Relaxed crystal structures

SmOBr (P4/nmm), relaxed in optB86b-vdW:
{"group": "P4/nmm", "origin": 2, "cell": {"a": 3.951, "c": 7.859}, "sites": [["Sm", "2c", 0.25, 0.25, 0.1493], ["O", "2a", 0.75, 0.25, 0], ["Br", "2c", 0.25, 0.25, 0.6507]]}

YOBr (P4/nmm), relaxed in optB86b-vdW:
{"group": "P4/nmm", "origin": 2, "cell": {"a": 3.833, "c": 8.364}, "sites": [["Y", "2c", 0.25, 0.25, 0.1345], ["O", "2a", 0.75, 0.25, 0], ["Br", "2c", 0.25, 0.25, 0.6687]]}

YOCl (I4/mmm), relaxed in optB86b-vdW:
{"group": "I4/mmm", "cell": {"a": 3.759, "c": 17.889}, "sites": [["Y", "4e", 0, 0, 0.3148], ["O", "4d", 0, 0.5, 0.25], ["Cl", "4e", 0, 0, 0.1026]]}

ScOCl (Pmmn), relaxed in optB86b-vdW:
{"group": "Pmmn", "origin": 2, "cell": {"a": 3.953, "b": 3.459, "c": 8.13}, "sites": [["Sc", "2b", 0.25, 0.75, 0.1158], ["O", "2a", 0.25, 0.25, 0.9611], ["Cl", "2a", 0.25, 0.25, 0.3385]]}

LuOCl (Pmmn), relaxed in optB86b-vdW:
{"group": "Pmmn", "origin": 2, "cell": {"a": 4.117, "b": 3.662, "c": 8.285}, "sites": [["Lu", "2b", 0.25, 0.75, 0.1239], ["O", "2a", 0.25, 0.25, 0.9653], ["Cl", "2a", 0.25, 0.25, 0.3491]]}

AcOBr (P4/nmm), relaxed in optB86b-vdW:
{"group": "P4/nmm", "origin": 2, "cell": {"a": 4.289, "c": 7.486}, "sites": [["Ac", "2c", 0.25, 0.25, 0.1668], ["O", "2a", 0.75, 0.25, 0], ["Br", "2c", 0.25, 0.25, 0.634]]}

YOCl (Pmmn), relaxed in optB86b-vdW:
{"group": "Pmmn", "origin": 2, "cell": {"a": 4.168, "b": 3.762, "c": 8.372}, "sites": [["Y", "2b", 0.25, 0.75, 0.1254], ["O", "2a", 0.25, 0.25, 0.9681], ["Cl", "2a", 0.25, 0.25, 0.352]]}
